Relaxed surfaces of PbLiI3 (R-3)

Miller indices refer to the conventional cell with roughly a = 7.7 Å, c = 21.3 Å. A slab's termination, or an adsorbate's site, needn't be the most stable one. Unless it was free, the lattice is the bulk crystal's, which may come from another functional.

A (0001) slab (12 I, 4 Li and 4 Pb atoms), relaxed in r2SCAN+rVV10 with the first 8 atoms held:
20
Lattice="7.7233 0 0 -3.8617 6.6886 0 0 0 28.3064" pbc="T T F"
I -1.141 2.287 12.494
I 2.452 4.557 12.494
I -1.311 6.533 12.494
Li 0 0 13.975
Li 0 4.459 14.331
I 1.141 2.172 15.813
I -2.551 4.614 15.813
I 1.41 6.59 15.813
I 5.297 0.119 8.769
I 1.316 2.041 8.769
I 4.972 4.528 8.769
Li 0 0 10.283
Pb 0 4.459 10.315
Pb 3.862 2.23 10.631
Pb 3.862 2.23 17.675
Pb 0 0 17.991
Li 0 4.459 18.023
I -1.316 2.418 19.537
I 2.426 4.34 19.537
I -1.11 6.62 19.537

A (11-23) slab (24 I, 8 Li and 8 Pb atoms), relaxed in r2SCAN+rVV10:
40
Lattice="8.402 0 0 3.5497 12.8976 0 0 0 27.829" pbc="T T F"
I 7.107 9.208 8.19
I 5.172 0.793 8.558
I 6.435 4.958 8.672
Pb 3.675 3.492 8.801
I 0.846 1.924 8.964
I 2.426 6.572 8.996
Pb 6.06 12.111 9.048
I 3.078 10.677 9.071
Li 5.239 7.414 9.252
Li 9.387 8.891 9.555
Li 7.139 2.892 10.548
I 4.015 3.411 11.847
I 5.245 7.93 12.036
I 6.36 12.087 12.114
Pb 3.422 10.613 12.181
Pb 2.487 6.214 12.252
I 9.144 8.955 12.374
I 6.843 0.581 12.467
I 8.085 4.773 12.466
Li 4.296 1.196 13.798
Li 6.711 9.65 14.031
I 2.922 6.072 15.363
I 4.164 10.264 15.362
I 1.864 1.89 15.455
Pb 7.585 0.232 15.648
Pb 8.521 4.631 15.577
I 8.197 11.655 15.715
I 5.762 2.915 15.792
I 6.993 7.434 15.982
Li 3.868 7.953 17.281
Li 1.62 1.954 18.274
Li 5.768 3.431 18.577
I 7.929 0.168 18.758
I 8.581 4.273 18.833
Pb 8.497 11.631 18.781
I 10.162 8.921 18.865
Pb 7.332 7.353 19.028
I 4.572 5.887 19.157
I 5.835 10.052 19.271
I 3.9 1.637 19.639
